Relaxed crystal structures

W3CrB2 (Fmm2), no spin, relaxed in r2SCAN:
{"group": "Fmm2", "cell": {"a": 7.81, "b": 4.638, "c": 7.691}, "sites": [["Cr", "4a", 0, 0, 0.172], ["W", "4a", 0, 0, 0.8288], ["W", "8d", 0.3324, 0, -0.004], ["B", "8b", 0.25, 0.25, 0.2449]]}

W3ReB2 (Fmm2), no spin, relaxed in r2SCAN:
{"group": "Fmm2", "cell": {"a": 7.841, "b": 4.71, "c": 7.836}, "sites": [["Re", "4a", 0, 0, 0.168], ["W", "4a", 0, 0, 0.8291], ["W", "8d", 0.3313, 0, -0.004], ["B", "8b", 0.25, 0.25, 0.2463]]}

WMo3B2 (Fmm2), relaxed in r2SCAN:
{"group": "Fmm2", "cell": {"a": 7.822, "b": 4.751, "c": 7.862}, "sites": [["W", "4a", 0, 0, 0.17], ["Mo", "4a", 0, 0, 0.8311], ["Mo", "8d", 0.3298, 0, 0.001], ["B", "8b", 0.25, 0.25, 0.2509]]}

W3MoB2 (Cmmm), no spin, relaxed in r2SCAN:
{"group": "Cmmm", "cell": {"a": 7.88, "b": 7.839, "c": 4.754}, "sites": [["Mo", "4i", 0, 0.1697, 0], ["W", "4g", 0.3304, 0, 0], ["W", "4j", 0, 0.3291, 0.5], ["W", "4h", 0.1697, 0, 0.5], ["B", "8m", 0.25, 0.25, 0.2518]]}
